Relaxed structures: Cmcm ZrSi2(010) on I41/amd MoB(001)

9 cells of ZrSi2(010) on 13 of MoB(001), with [100] along [2-30]; the film is strained by +2.2% and +1.7% in the plane and −1.2% along its normal. The learned potential PET-MAD placed the film on the substrate, for up to three pairs of terminations. DFT then relaxed up to 6 Å on each side of the interface, with the rest of the substrate held and the rest of the film rigid, and the same atoms of each slab alone.

The interface (78 B, 78 Mo, 72 Si and 36 Zr atoms), relaxed in r2SCAN+rVV10:
264
Lattice="-9.3451 -6.2301 0 6.2301 -9.3451 0 0 0 40.32" pbc="T T F"
B -4.672 -12.456 7.379
B -1.557 -12.456 7.379
B 1.558 -12.456 7.379
B -4.672 -9.341 7.379
B -1.557 -9.341 7.379
B 1.558 -9.341 7.379
B 4.673 -9.341 7.379
B -7.787 -6.226 7.379
B -4.672 -6.226 7.379
B -1.557 -6.226 7.379
B 1.558 -6.226 7.379
B -1.557 -3.111 7.379
B 1.558 -3.111 7.379
Mo -3.115 -14.016 7.708
Mo -3.115 -10.901 7.708
Mo 0 -10.901 7.708
Mo 3.115 -10.901 7.708
Mo -6.231 -7.786 7.708
Mo -3.116 -7.786 7.708
Mo 0 -7.786 7.708
Mo 3.115 -7.786 7.708
Mo -6.231 -4.671 7.708
Mo -3.116 -4.671 7.708
Mo 0 -4.671 7.708
Mo 3.115 -4.671 7.708
Mo 0 -1.556 7.708
Mo -4.673 -12.46 9.609
Mo -1.558 -12.46 9.609
Mo -4.673 -9.345 9.609
Mo -1.558 -9.345 9.609
Mo 1.557 -9.345 9.609
Mo 4.672 -9.345 9.609
Mo -7.788 -6.23 9.609
Mo -4.673 -6.23 9.609
Mo -1.558 -6.23 9.609
Mo 1.557 -6.23 9.609
Mo -4.673 -3.115 9.609
Mo -1.558 -3.115 9.609
Mo 1.557 -3.115 9.609
B -3.117 -14.018 10.241
B -3.117 -10.903 10.241
B -0.002 -10.903 10.241
B 3.113 -10.903 10.241
B -6.232 -7.788 10.241
B -3.117 -7.788 10.241
B -0.002 -7.788 10.241
B 3.113 -7.788 10.241
B -6.232 -4.673 10.241
B -3.117 -4.673 10.241
B -0.002 -4.673 10.241
B 3.113 -4.673 10.241
B -0.002 -1.558 10.241
B -1.559 -14.017 11.312
B -4.674 -10.902 11.312
B -1.559 -10.902 11.312
B 1.556 -10.902 11.312
B -7.789 -7.787 11.312
B -4.674 -7.787 11.312
B -1.559 -7.787 11.312
B 1.556 -7.787 11.312
B 4.671 -7.787 11.312
B -4.674 -4.672 11.312
B -1.559 -4.672 11.312
B 1.556 -4.672 11.312
B -1.559 -1.557 11.312
Mo -3.116 -12.458 12.012
Mo -0.001 -12.458 12.012
Mo -6.231 -9.343 12.012
Mo -3.116 -9.343 12.012
Mo -0.001 -9.343 12.012
Mo 3.114 -9.343 12.012
Mo 6.229 -9.343 12.012
Mo -6.231 -6.228 12.012
Mo -3.116 -6.228 12.012
Mo -0.001 -6.228 12.012
Mo 3.114 -6.228 12.012
Mo -3.116 -3.113 12.012
Mo -0.001 -3.113 12.012
Mo -1.571 -14.017 13.796
Mo -4.673 -10.9 13.801
Mo -1.561 -10.888 13.788
Mo 1.558 -10.896 13.778
Mo -7.793 -7.789 13.807
Mo -4.677 -7.795 13.803
Mo -1.558 -7.787 13.809
Mo 1.561 -7.778 13.802
Mo 4.676 -7.785 13.807
Mo -4.674 -4.678 13.778
Mo -1.555 -4.685 13.789
Mo 1.556 -4.673 13.801
Mo -1.546 -1.557 13.797
B 0 -12.454 14.48
B -3.129 -12.449 14.523
B -6.234 -9.346 14.525
B -3.127 -9.345 14.531
B 0 -9.342 14.509
B 3.126 -9.345 14.494
B -6.242 -6.228 14.494
B -3.117 -6.231 14.51
B 0.01 -6.229 14.529
B 3.119 -6.228 14.525
B -3.116 -3.119 14.481
B 0.012 -3.125 14.524
B -0.001 0.001 14.516
B -3.129 -13.99 15.544
B -3.117 -10.895 15.543
B 0.016 -10.898 15.519
B 3.119 -10.916 15.524
B -6.237 -7.794 15.55
B 0.025 -7.775 15.549
B 3.122 -7.781 15.549
B -6.235 -4.658 15.524
B -3.132 -4.677 15.521
B 0.001 -4.679 15.543
B 3.115 -4.672 15.523
B 0.013 -1.584 15.544
B -3.141 -7.8 15.55
Mo -1.545 -12.426 16.201
Mo -1.56 -9.358 16.239
Mo 1.585 -9.365 16.202
Mo 4.673 -9.344 16.229
Mo -7.789 -6.231 16.228
Mo -4.701 -6.21 16.203
Mo -1.556 -6.218 16.238
Mo -4.673 -3.115 16.194
Mo -1.571 -3.148 16.206
Mo -4.692 -12.412 16.271
Mo -4.707 -9.379 16.268
Mo 1.59 -6.196 16.266
Mo 1.577 -3.162 16.271
Mo -3.088 -14.009 18.001
Mo -3.129 -7.757 18.023
Mo 0.014 -7.819 18.024
Mo -0.028 -1.567 18
Mo -3.091 -10.879 18.126
Mo -6.267 -7.777 18.093
Mo 3.152 -7.797 18.09
Mo -0.021 -4.699 18.117
Mo 0.027 -10.899 18.17
Mo 3.123 -10.913 18.16
Mo -6.236 -4.664 18.159
Mo -3.137 -4.675 18.166
B -1.576 -12.46 18.403
B 1.575 -9.32 18.408
B -4.686 -6.255 18.413
B -4.672 -3.116 18.416
B -1.533 -3.116 18.422
B 4.725 -9.366 18.6
B -1.528 -9.293 18.602
B -1.587 -6.281 18.602
B -7.842 -6.21 18.599
B -4.608 -12.464 18.67
B -4.675 -9.282 18.657
B 1.558 -6.295 18.658
Mo 3.115 -4.673 18.722
B 1.492 -3.112 18.67
Si -3.026 -9.043 20.137
Si 4.968 -7.881 20.123
Si -8.09 -7.698 20.123
Si -0.098 -6.534 20.136
Si -1.117 -11.884 20.278
Si 2.12 -9.828 20.285
Si -5.249 -5.757 20.286
Si -2.025 -3.697 20.291
Zr 1.546 -12.463 20.905
Zr -1.589 -14.467 20.958
Zr -3.714 -11.52 21.002
Zr -0.456 -9.327 20.965
Zr -5.612 -8.372 20.983
Zr 2.488 -7.211 20.983
Zr -2.67 -6.256 20.965
Zr 0.583 -4.058 20.996
Zr -1.534 -1.116 20.956
Si 3.108 -4.675 21.208
Si -2.63 -12.992 23.105
Si 0.517 -10.912 23.068
Si -2.069 -10.387 23.073
Si -4.638 -9.885 23.131
Si -7.248 -9.311 23.128
Si 3.631 -8.847 23.071
Si 1.023 -8.278 23.102
Si -1.563 -7.791 23.079
Si -4.149 -7.306 23.103
Si -6.756 -6.736 23.071
Si 4.122 -6.273 23.13
Si 1.512 -5.698 23.129
Si -1.056 -5.196 23.072
Si -3.644 -4.671 23.067
Si -6.232 -4.155 23.062
Si -0.498 -2.591 23.105
Si -3.125 -2.084 23.061
Si -0.005 -0.004 23.071
Zr -1.044 -11.945 25.22
Zr 2.071 -9.869 25.22
Zr -3.121 -8.831 25.22
Zr 5.186 -7.792 25.22
Zr -0.006 -6.754 25.22
Zr -5.197 -5.715 25.22
Zr 3.109 -4.677 25.22
Zr -2.083 -3.639 25.22
Zr 1.032 -1.562 25.22
Si -3.639 -11.428 25.994
Si -0.524 -9.351 25.994
Si -5.715 -8.313 25.994
Si 2.591 -7.275 25.994
Si -2.6 -6.237 25.994
Si -7.792 -5.198 25.994
Si 0.515 -4.16 25.994
Si -4.677 -3.121 25.994
Si -1.562 -1.045 25.994
Si -2.598 -12.984 27.525
Si 0.517 -10.907 27.525
Si -4.674 -9.869 27.525
Si 3.632 -8.83 27.525
Si -1.559 -7.792 27.525
Si -6.751 -6.754 27.525
Si 1.556 -5.715 27.525
Si -3.636 -4.677 27.525
Si -0.521 -2.6 27.525
Zr -2.08 -10.387 28.3
Zr 1.035 -8.31 28.3
Zr -4.157 -7.272 28.3
Zr 4.15 -6.234 28.3
Zr -1.042 -5.196 28.3
Zr -6.234 -4.157 28.3
Zr 2.073 -3.119 28.3
Zr -3.119 -2.08 28.3
Zr -0.004 -0.004 28.3
Si -1.56 -14.537 30.447
Si 1.555 -12.46 30.447
Si -1.041 -11.945 30.442
Si -3.637 -11.422 30.447
Si 4.67 -10.383 30.447
Si 2.074 -9.868 30.442
Si -0.522 -9.345 30.447
Si -3.118 -8.83 30.442
Si -5.713 -8.306 30.447
Si 5.189 -7.792 30.442
Si 2.593 -7.268 30.447
Si -0.003 -6.753 30.442
Si -2.598 -6.23 30.447
Si -5.194 -5.715 30.442
Si 3.113 -4.677 30.442
Si 0.517 -4.153 30.447
Si -2.079 -3.638 30.442
Si 1.036 -1.562 30.442
Zr -2.603 -12.985 32.55
Zr 0.512 -10.908 32.55
Zr -4.679 -9.87 32.55
Zr 3.627 -8.832 32.55
Zr -1.564 -7.793 32.55
Zr -6.756 -6.755 32.55
Zr 1.551 -5.717 32.55
Zr -3.641 -4.678 32.55
Zr -0.526 -2.602 32.55
Si -2.084 -10.39 33.045
Si 1.031 -8.314 33.045
Si -4.161 -7.275 33.045
Si 4.146 -6.237 33.045
Si -1.046 -5.199 33.045
Si -6.238 -4.16 33.045
Si 2.069 -3.122 33.045
Si -3.123 -2.083 33.045
Si -0.008 -0.007 33.045

The strained slab of Cmcm ZrSi2(010) alone (72 Si and 36 Zr atoms), relaxed in r2SCAN+rVV10:
108
Lattice="-9.3451 -6.2301 0 6.2301 -9.3451 0 0 0 25.6" pbc="T T F"
Si -1.027 -11.964 6.572
Si 2.088 -9.887 6.566
Si -3.103 -8.849 6.568
Si 5.203 -7.811 6.568
Si 0.011 -6.772 6.571
Si -5.181 -5.734 6.571
Si 3.126 -4.696 6.562
Si -2.065 -3.657 6.572
Si 1.05 -1.58 6.576
Zr -3.623 -11.444 7.045
Zr -0.507 -9.368 7.046
Zr -5.699 -8.33 7.045
Zr 2.608 -7.291 7.045
Zr -2.585 -6.253 7.046
Zr -7.776 -5.214 7.046
Zr 0.531 -4.176 7.046
Zr -4.661 -3.138 7.045
Zr -1.547 -1.061 7.046
Si -2.584 -13.002 9.145
Si 0.532 -10.925 9.145
Si -2.065 -10.406 9.143
Si -4.661 -9.885 9.144
Si 3.646 -8.848 9.145
Si 1.051 -8.329 9.143
Si -1.546 -7.809 9.145
Si -4.141 -7.291 9.143
Si -6.737 -6.771 9.146
Si 4.166 -6.252 9.142
Si 1.569 -5.732 9.145
Si -1.026 -5.215 9.143
Si -3.622 -4.694 9.146
Si -6.218 -4.175 9.143
Si 2.09 -3.138 9.143
Si -0.507 -2.617 9.147
Si -3.103 -2.099 9.143
Si 0.012 -0.022 9.143
Zr -1.027 -11.963 11.272
Zr 2.088 -9.887 11.272
Zr -3.103 -8.848 11.272
Zr 5.203 -7.81 11.272
Zr 0.012 -6.772 11.272
Zr -5.18 -5.733 11.272
Zr 3.127 -4.695 11.272
Zr -2.065 -3.657 11.272
Zr 1.05 -1.58 11.272
Si -3.621 -11.446 12.046
Si -0.506 -9.37 12.046
Si -5.698 -8.331 12.046
Si 2.609 -7.293 12.046
Si -2.583 -6.255 12.046
Si -7.774 -5.216 12.046
Si 0.532 -4.178 12.046
Si -4.66 -3.139 12.046
Si -1.544 -1.063 12.046
Si -2.58 -13.002 13.576
Si 0.535 -10.925 13.576
Si -4.657 -9.887 13.576
Si 3.65 -8.848 13.576
Si -1.542 -7.81 13.576
Si -6.734 -6.772 13.576
Si 1.573 -5.733 13.576
Si -3.619 -4.695 13.576
Si -0.504 -2.618 13.576
Zr -2.063 -10.405 14.352
Zr 1.052 -8.329 14.352
Zr -4.139 -7.29 14.352
Zr 4.167 -6.252 14.352
Zr -1.024 -5.213 14.352
Zr -6.216 -4.175 14.352
Zr 2.091 -3.137 14.352
Zr -3.101 -2.098 14.352
Zr 0.014 -0.022 14.352
Si -1.024 -11.963 16.494
Si -3.619 -11.44 16.498
Si 2.091 -9.886 16.494
Si -0.504 -9.363 16.498
Si -3.1 -8.848 16.494
Si -5.696 -8.325 16.498
Si 5.207 -7.81 16.494
Si 2.611 -7.286 16.498
Si 0.015 -6.771 16.494
Si -2.581 -6.248 16.498
Si -5.177 -5.733 16.494
Si -7.773 -5.21 16.498
Si 3.13 -4.695 16.494
Si 0.534 -4.171 16.498
Si -2.062 -3.656 16.494
Si -4.658 -3.133 16.498
Si 1.053 -1.58 16.494
Si -1.543 -1.056 16.498
Zr -2.585 -13.003 18.601
Zr 0.53 -10.926 18.601
Zr -4.662 -9.888 18.601
Zr 3.645 -8.85 18.601
Zr -1.547 -7.811 18.601
Zr -6.739 -6.773 18.601
Zr 1.568 -5.735 18.601
Zr -3.624 -4.696 18.601
Zr -0.509 -2.62 18.601
Si -2.067 -10.408 19.097
Si 1.048 -8.332 19.097
Si -4.144 -7.293 19.097
Si 4.163 -6.255 19.097
Si -1.029 -5.216 19.097
Si -6.22 -4.178 19.097
Si 2.087 -3.14 19.097
Si -3.105 -2.101 19.097
Si 0.01 -0.025 19.097

The interface (78 B, 78 Mo, 72 Si and 36 Zr atoms), relaxed in r2SCAN+rVV10:
264
Lattice="-9.3451 -6.2301 0 6.2301 -9.3451 0 0 0 38.4" pbc="T T F"
B -4.672 -12.456 6.616
B -1.557 -12.456 6.616
B 1.558 -12.456 6.616
B -4.672 -9.341 6.616
B -1.557 -9.341 6.616
B 1.558 -9.341 6.616
B 4.673 -9.341 6.616
B -7.787 -6.226 6.616
B -4.672 -6.226 6.616
B -1.557 -6.226 6.616
B 1.558 -6.226 6.616
B -1.557 -3.111 6.616
B 1.558 -3.111 6.616
Mo -3.115 -14.016 6.945
Mo -3.115 -10.901 6.945
Mo 0 -10.901 6.945
Mo 3.115 -10.901 6.945
Mo -6.231 -7.786 6.945
Mo -3.116 -7.786 6.945
Mo 0 -7.786 6.945
Mo 3.115 -7.786 6.945
Mo -6.231 -4.671 6.945
Mo -3.116 -4.671 6.945
Mo 0 -4.671 6.945
Mo 3.115 -4.671 6.945
Mo 0 -1.556 6.945
Mo -4.673 -12.46 8.846
Mo -1.558 -12.46 8.846
Mo -4.673 -9.345 8.846
Mo -1.558 -9.345 8.846
Mo 1.557 -9.345 8.846
Mo 4.672 -9.345 8.846
Mo -7.788 -6.23 8.846
Mo -4.673 -6.23 8.846
Mo -1.558 -6.23 8.846
Mo 1.557 -6.23 8.846
Mo -4.673 -3.115 8.846
Mo -1.558 -3.115 8.846
Mo 1.557 -3.115 8.846
B -3.117 -14.018 9.478
B -3.117 -10.903 9.478
B -0.002 -10.903 9.478
B 3.113 -10.903 9.478
B -6.232 -7.788 9.478
B -3.117 -7.788 9.478
B -0.002 -7.788 9.478
B 3.113 -7.788 9.478
B -6.232 -4.673 9.478
B -3.117 -4.673 9.478
B -0.002 -4.673 9.478
B 3.113 -4.673 9.478
B -0.002 -1.558 9.478
B -1.559 -14.017 10.55
B -4.674 -10.902 10.55
B -1.559 -10.902 10.55
B 1.556 -10.902 10.55
B -7.789 -7.787 10.55
B -4.674 -7.787 10.55
B -1.559 -7.787 10.55
B 1.556 -7.787 10.55
B 4.671 -7.787 10.55
B -4.674 -4.672 10.55
B -1.559 -4.672 10.55
B 1.556 -4.672 10.55
B -1.559 -1.557 10.55
Mo -3.116 -12.458 11.249
Mo -0.001 -12.458 11.249
Mo -6.231 -9.343 11.249
Mo -3.116 -9.343 11.249
Mo -0.001 -9.343 11.249
Mo 3.114 -9.343 11.249
Mo 6.229 -9.343 11.249
Mo -6.231 -6.228 11.249
Mo -3.116 -6.228 11.249
Mo -0.001 -6.228 11.249
Mo 3.114 -6.228 11.249
Mo -3.116 -3.113 11.249
Mo -0.001 -3.113 11.249
Mo -1.56 -14.022 13.039
Mo -4.677 -10.9 13.026
Mo -1.555 -10.903 13.026
Mo 1.557 -10.901 13.04
Mo -7.782 -7.787 13.041
Mo -4.672 -7.781 13.039
Mo -1.562 -7.783 13.042
Mo 1.557 -7.786 13.045
Mo 4.675 -7.79 13.041
Mo -4.68 -4.67 13.041
Mo -1.561 -4.685 13.035
Mo 1.556 -4.672 13.04
Mo -1.557 -1.542 13.034
B -3.115 -12.459 13.736
B -3.118 -9.344 13.736
B -3.124 -3.115 13.736
B 0.007 -3.113 13.736
B -0.008 -12.457 13.755
B -6.225 -9.346 13.755
B -0.003 -9.346 13.751
B 3.119 -9.344 13.754
B -9.341 -6.229 13.754
B -6.231 -6.229 13.761
B -3.122 -6.229 13.754
B -0.007 -6.229 13.754
B 3.116 -6.227 13.752
B -3.116 -10.902 14.736
B -3.118 -14.018 14.774
B -6.23 -10.901 14.774
B -0.003 -10.902 14.774
B 3.112 -10.904 14.758
B -6.219 -7.797 14.772
B -3.115 -7.785 14.774
B -0.013 -7.795 14.774
B 3.126 -7.778 14.774
B -6.244 -4.661 14.771
B -3.117 -4.67 14.76
B 0 -4.669 14.758
B -0.001 -1.558 14.76
Mo -1.559 -3.114 15.432
Mo -1.581 -12.453 15.47
Mo 1.55 -12.46 15.492
Mo -4.665 -12.441 15.463
Mo -4.651 -9.351 15.471
Mo -1.568 -9.362 15.464
Mo 4.672 -9.355 15.493
Mo 1.561 -9.346 15.478
Mo -7.786 -6.244 15.487
Mo -4.677 -6.214 15.487
Mo -1.559 -6.218 15.493
Mo 1.551 -6.227 15.478
Mo 1.563 -3.113 15.493
Mo -3.102 -14.05 17.265
Mo 0.019 -10.87 17.281
Mo 3.111 -10.923 17.318
Mo -6.258 -7.799 17.339
Mo -3.129 -7.753 17.264
Mo -0.015 -7.755 17.334
Mo 3.127 -7.819 17.335
Mo -6.205 -4.661 17.338
Mo -3.093 -4.667 17.319
Mo 0.001 -4.651 17.318
Mo 3.094 -4.704 17.283
Mo -0.025 -1.56 17.319
Mo -3.116 -10.902 17.626
B -4.697 -12.499 17.713
B -1.533 -12.492 17.718
B -4.699 -9.312 17.718
B -1.536 -9.305 17.715
B -1.559 -3.114 17.72
B 1.529 -9.329 17.838
B -4.686 -6.252 17.844
B -7.778 -6.207 17.845
B 1.582 -6.246 17.838
B 4.637 -9.392 18.05
B -1.526 -6.181 18.048
B -4.638 -3.146 18.037
B 1.519 -3.083 18.036
Si 1.553 -7.788 19.434
Si -6.232 -6.23 19.44
Si -2.871 -15.377 19.475
Si 1.369 -10.664 19.469
Si -3.369 -6.43 19.477
Si 1.732 -4.91 19.468
Si -4.639 -11.855 19.649
Si 0.45 -13.072 19.717
Si -2.155 -12.418 19.652
Si 3.827 -10.78 19.726
Si -1.6 -9.954 19.65
Si -4.087 -9.393 19.653
Si -6.691 -8.731 19.719
Si 4.058 -8.242 19.714
Si -0.954 -7.34 19.709
Si -0.726 -4.798 19.724
Si -3.24 -3.961 19.728
Si 0.114 -2.271 19.725
Zr -3.657 -13.493 21.691
Zr -0.524 -11.446 21.693
Zr -5.719 -10.364 21.691
Zr 2.54 -9.353 21.74
Zr -2.586 -8.314 21.69
Zr -7.812 -7.223 21.743
Zr 0.561 -6.225 21.739
Zr -4.661 -5.24 21.743
Zr -1.563 -3.116 21.701
Si -1.052 -14.011 22.509
Si 2.062 -11.964 22.519
Si -3.122 -10.904 22.505
Si 5.165 -9.856 22.519
Si -0.015 -8.833 22.509
Si -5.191 -7.797 22.509
Si 3.116 -6.745 22.509
Si -2.063 -5.721 22.519
Si 1.04 -3.614 22.519
Si -2.083 -12.461 24.043
Si 1.032 -10.384 24.043
Si -4.159 -9.346 24.043
Si 4.147 -8.308 24.043
Si -1.044 -7.269 24.043
Si -6.236 -6.231 24.043
Si 2.071 -5.193 24.043
Si -3.121 -4.154 24.043
Si -0.006 -2.078 24.043
Zr -2.604 -15.056 24.819
Zr 0.511 -12.98 24.819
Zr -4.68 -11.941 24.819
Zr 3.627 -10.903 24.819
Zr -1.565 -9.865 24.819
Zr -6.757 -8.826 24.819
Zr 1.55 -7.788 24.819
Zr -3.642 -6.75 24.819
Zr -0.527 -4.673 24.819
Si -1.045 -14.019 26.94
Si -3.644 -13.501 26.936
Si 2.07 -11.942 26.94
Si -0.529 -11.425 26.936
Si -3.121 -10.904 26.94
Si -5.72 -10.386 26.936
Si 5.185 -9.866 26.94
Si 2.586 -9.348 26.936
Si -0.006 -8.827 26.94
Si -2.605 -8.309 26.936
Si -5.198 -7.789 26.94
Si -7.797 -7.271 26.936
Si 3.109 -6.751 26.94
Si 0.51 -6.233 26.936
Si -2.083 -5.712 26.94
Si -4.682 -5.194 26.936
Si 1.032 -3.635 26.94
Si -1.567 -3.118 26.936
Zr -2.087 -12.46 29.034
Zr 1.028 -10.384 29.034
Zr -4.164 -9.345 29.034
Zr 4.143 -8.307 29.034
Zr -1.049 -7.269 29.034
Zr -6.24 -6.23 29.034
Zr 2.067 -5.192 29.034
Zr -3.125 -4.154 29.034
Zr -0.01 -2.077 29.034
Si -2.604 -15.058 29.908
Si 0.511 -12.981 29.908
Si -4.681 -11.943 29.908
Si 3.626 -10.905 29.908
Si -1.566 -9.866 29.908
Si -6.758 -8.828 29.908
Si 1.549 -7.79 29.908
Si -3.643 -6.751 29.908
Si -0.528 -4.675 29.908
Si -3.648 -13.499 31.595
Si -0.533 -11.423 31.595
Si -5.725 -10.384 31.595
Si 2.582 -9.346 31.595
Si -2.61 -8.308 31.595
Si -7.802 -7.269 31.595
Si 0.505 -6.231 31.595
Si -4.687 -5.193 31.595
Si -1.572 -3.116 31.595
Zr -1.052 -14.019 31.907
Zr 2.063 -11.942 31.907
Zr -3.128 -10.904 31.907
Zr 5.178 -9.866 31.907
Zr -0.013 -8.827 31.907
Zr -5.205 -7.789 31.907
Zr 3.102 -6.751 31.907
Zr -2.09 -5.712 31.907
Zr 1.025 -3.635 31.907

The strained slab of Cmcm ZrSi2(010) alone (72 Si and 36 Zr atoms), relaxed in r2SCAN+rVV10:
108
Lattice="-9.3451 -6.2301 0 6.2301 -9.3451 0 0 0 25.6" pbc="T T F"
Si -2.604 -15.06 6.622
Si 0.511 -12.983 6.622
Si -2.084 -12.466 6.623
Si -4.681 -11.945 6.622
Si 3.626 -10.907 6.622
Si 1.031 -10.39 6.623
Si -1.566 -9.868 6.622
Si -4.161 -9.351 6.623
Si -6.758 -8.83 6.622
Si 4.146 -8.313 6.623
Si 1.549 -7.792 6.622
Si -1.046 -7.275 6.623
Si -3.643 -6.753 6.622
Si -6.237 -6.236 6.623
Si 2.069 -5.198 6.623
Si -0.528 -4.677 6.622
Si -3.122 -4.16 6.623
Si -0.007 -2.083 6.623
Zr -3.642 -13.504 8.831
Zr -0.527 -11.427 8.831
Zr -5.719 -10.389 8.831
Zr 2.588 -9.351 8.831
Zr -2.604 -8.312 8.831
Zr -7.795 -7.274 8.831
Zr 0.511 -6.236 8.832
Zr -4.68 -5.197 8.831
Zr -1.565 -3.12 8.831
Si -1.046 -14.023 9.483
Si 2.069 -11.946 9.483
Si -3.123 -10.908 9.483
Si 5.184 -9.87 9.483
Si -0.008 -8.831 9.483
Si -5.2 -7.793 9.483
Si 3.107 -6.755 9.483
Si -2.085 -5.716 9.483
Si 1.03 -3.639 9.483
Si -2.084 -12.465 11.074
Si 1.031 -10.388 11.074
Si -4.161 -9.35 11.074
Si 4.146 -8.312 11.074
Si -1.046 -7.273 11.074
Si -6.237 -6.235 11.074
Si 2.069 -5.197 11.074
Si -3.122 -4.158 11.074
Si -0.007 -2.082 11.074
Zr -2.605 -15.06 11.85
Zr 0.51 -12.984 11.85
Zr -4.682 -11.945 11.85
Zr 3.625 -10.907 11.85
Zr -1.567 -9.869 11.85
Zr -6.758 -8.83 11.85
Zr 1.548 -7.792 11.85
Zr -3.643 -6.754 11.85
Zr -0.528 -4.677 11.85
Si -1.046 -14.023 13.971
Si -3.645 -13.505 13.967
Si 2.069 -11.946 13.971
Si -0.53 -11.429 13.967
Si -3.123 -10.908 13.971
Si -5.722 -10.39 13.967
Si 5.184 -9.87 13.971
Si 2.585 -9.352 13.967
Si -0.008 -8.831 13.971
Si -2.607 -8.314 13.967
Si -5.199 -7.793 13.971
Si -7.798 -7.275 13.967
Si 3.107 -6.755 13.971
Si 0.508 -6.237 13.967
Si -2.084 -5.716 13.971
Si -4.684 -5.198 13.967
Si 1.03 -3.64 13.971
Si -1.568 -3.122 13.967
Zr -2.088 -12.464 16.064
Zr 1.027 -10.388 16.064
Zr -4.165 -9.349 16.064
Zr 4.142 -8.311 16.064
Zr -1.05 -7.273 16.064
Zr -6.242 -6.234 16.064
Zr 2.065 -5.196 16.064
Zr -3.127 -4.158 16.064
Zr -0.012 -2.081 16.064
Si -2.606 -15.062 16.939
Si 0.509 -12.986 16.939
Si -4.682 -11.947 16.939
Si 3.624 -10.909 16.939
Si -1.567 -9.87 16.939
Si -6.759 -8.832 16.939
Si 1.548 -7.794 16.939
Si -3.644 -6.755 16.939
Si -0.529 -4.679 16.939
Si -3.65 -13.504 18.626
Si -0.535 -11.427 18.626
Si -5.727 -10.389 18.626
Si 2.58 -9.35 18.626
Si -2.611 -8.312 18.626
Si -7.803 -7.273 18.626
Si 0.504 -6.235 18.626
Si -4.688 -5.197 18.626
Si -1.573 -3.12 18.626
Zr -1.053 -14.023 18.938
Zr 2.062 -11.946 18.938
Zr -3.13 -10.908 18.938
Zr 5.177 -9.87 18.938
Zr -0.015 -8.831 18.938
Zr -5.206 -7.793 18.938
Zr 3.1 -6.755 18.938
Zr -2.091 -5.716 18.938
Zr 1.024 -3.64 18.938
